Relaxed surfaces of GaAl2Cu3O6 (P-3m1)

Miller indices refer to the conventional cell with roughly a = 2.9 Å, c = 17.0 Å. A slab's termination, or an adsorbate's site, needn't be the most stable one. Unless it was free, the lattice is the bulk crystal's, which may come from another functional.

A (01-12) slab (10 Al, 15 Cu, 5 Ga and 30 O atoms), relaxed in r2SCAN:
60
Lattice="2.8848 0 0 0 17.7449 0 0 0 24.8055" pbc="T T F"
O 1.442 16.435 6.952
O 1.442 4.767 7.197
O 1.442 10.633 7.211
Ga 0 17.484 7.531
Cu 1.442 2.952 7.577
Cu 1.442 14.701 7.619
Cu 1.442 8.848 7.707
Al 0 5.719 7.772
Al 0 11.589 7.776
O 1.442 1.104 7.895
O 1.442 7.021 8.122
O 1.442 12.894 8.115
O 0 17.202 9.454
O 0 5.476 9.594
O 0 11.356 9.597
Ga 1.442 0.697 9.909
Cu 0 3.678 10.032
Al 1.442 6.644 10.04
Al 1.442 12.528 10.034
Cu 0 15.436 10.004
Cu 0 9.563 10.078
O 0 1.89 10.454
O 0 7.775 10.549
O 0 13.664 10.536
O 1.442 0.193 11.868
O 1.442 6.188 11.9
O 1.442 12.076 11.892
Ga 0 1.407 12.403
Cu 1.442 4.4 12.418
Al 0 7.334 12.408
Cu 1.442 10.279 12.403
Al 0 13.225 12.397
Cu 1.442 16.159 12.388
O 1.442 2.621 12.937
O 1.442 8.483 12.913
O 1.442 14.371 12.905
O 0 6.895 14.27
O 0 12.784 14.257
O 0 0.923 14.352
Cu 0 10.996 14.727
Cu 0 5.123 14.801
Al 1.442 8.031 14.771
Al 1.442 13.915 14.765
Cu 0 16.881 14.773
Ga 1.442 2.117 14.896
O 0 9.203 15.208
O 0 15.083 15.212
O 0 3.357 15.351
O 1.442 7.664 16.69
O 1.442 13.538 16.683
O 1.442 1.71 16.91
Al 0 8.97 17.029
Al 0 14.84 17.033
Cu 1.442 11.711 17.098
Cu 1.442 5.858 17.186
Cu 1.442 17.607 17.228
Ga 0 3.075 17.274
O 1.442 9.926 17.595
O 1.442 15.792 17.609
O 1.442 4.123 17.853

A (01-13) slab (20 Al, 30 Cu, 10 Ga and 60 O atoms), relaxed in r2SCAN:
120
Lattice="5.7696 0 0 -1.4424 18.6035 0 0 0 25.5889" pbc="T T F"
O 4.327 4.62 7.215
O 1.442 4.701 7.243
Al -0.036 5.705 7.678
Al 2.921 5.705 7.678
Cu 1.442 8.885 7.699
O 0 17.237 7.723
O 2.885 17.233 7.724
Cu 1.442 2.946 7.831
Cu 4.327 2.896 7.813
O 1.442 7.031 7.861
O 4.327 6.957 7.869
Ga 1.442 18.349 8.178
Ga 4.328 18.349 8.178
O 1.442 1.139 8.371
O 4.327 1.12 8.378
Cu 0 15.61 8.605
Cu 2.885 15.608 8.604
O 0.003 11.547 8.656
O 2.882 11.547 8.656
Al 1.443 12.573 9.141
Al 4.327 12.571 9.135
O 0 13.878 9.325
O 2.885 13.877 9.327
Cu -0.006 9.861 9.4
Cu 2.891 9.86 9.399
O 0.013 5.696 9.538
O 2.872 5.696 9.538
Al 4.327 6.932 9.727
Al 1.442 6.894 9.79
O -0.002 8.147 10.135
O 2.887 8.148 10.135
O 1.441 18.298 10.122
O 4.329 18.298 10.122
Cu 0.008 3.965 10.175
Cu 2.877 3.965 10.175
Ga 1.442 0.987 10.42
Ga 4.327 0.983 10.423
O 0 2.237 10.805
O 2.885 2.237 10.805
Cu 1.44 16.625 10.902
Cu 4.33 16.625 10.902
O 1.442 12.518 10.973
O 4.327 12.517 10.969
Al 0 13.75 11.283
Al 2.885 13.751 11.285
O 1.441 14.924 11.636
O 4.329 14.923 11.636
O 1.442 6.721 11.695
O 4.327 6.721 11.677
Cu 1.443 10.815 11.714
Cu 4.327 10.812 11.705
Al -0.004 7.9 12.032
Al 2.889 7.9 12.033
O 1.442 0.732 12.427
O 4.327 0.734 12.425
Cu 1.442 4.994 12.419
Cu 4.327 4.996 12.407
O 1.442 9.11 12.418
O 4.328 9.112 12.419
Ga 0 2.013 12.794
Ga 2.885 2.013 12.794
O 1.442 3.292 13.164
O 4.327 3.294 13.162
O 0 13.517 13.17
O 2.885 13.52 13.171
Cu 0 17.633 13.182
Cu 2.885 17.635 13.17
Al 1.438 14.729 13.556
Al 4.331 14.729 13.556
Cu 0 11.817 13.884
Cu 2.884 11.815 13.875
O 0 15.909 13.912
O 2.885 15.908 13.894
O -0.001 7.706 13.953
O 2.886 7.706 13.953
Al 1.442 8.878 14.304
Al 4.327 8.879 14.306
O 0 10.113 14.62
O 2.885 10.112 14.616
Cu -0.003 6.005 14.687
Cu 2.887 6.005 14.687
O 0 1.789 14.784
O 2.884 1.789 14.784
Ga 1.442 3.043 15.166
Ga 4.327 3.039 15.169
Cu 2.893 0.061 15.414
Cu 5.761 0.061 15.414
O -0.002 4.332 15.467
O 2.886 4.331 15.467
O 1.44 14.482 15.454
O 4.329 14.482 15.454
Al 2.885 15.735 15.799
Al 0 15.698 15.861
O 1.455 16.934 16.051
O 4.314 16.934 16.051
Cu 1.437 12.769 16.19
Cu 4.333 12.769 16.189
O 1.442 8.752 16.262
O 4.327 8.752 16.264
Al 2.885 10.056 16.448
Al 0 10.059 16.454
O 1.445 11.082 16.933
O 4.325 11.082 16.933
Cu 1.442 7.021 16.984
Cu 4.327 7.02 16.984
O 1.442 2.906 17.211
O 4.327 2.887 17.218
Ga -0.001 4.281 17.411
Ga 2.885 4.281 17.411
O 2.885 15.599 17.728
O 0 15.673 17.72
Cu 1.442 1.13 17.776
Cu 4.327 1.08 17.758
O 1.442 5.397 17.865
O 4.327 5.393 17.866
Cu 2.885 13.745 17.89
Al 1.406 16.925 17.911
Al 4.363 16.925 17.911
O 2.885 17.928 18.346
O 0 18.01 18.374
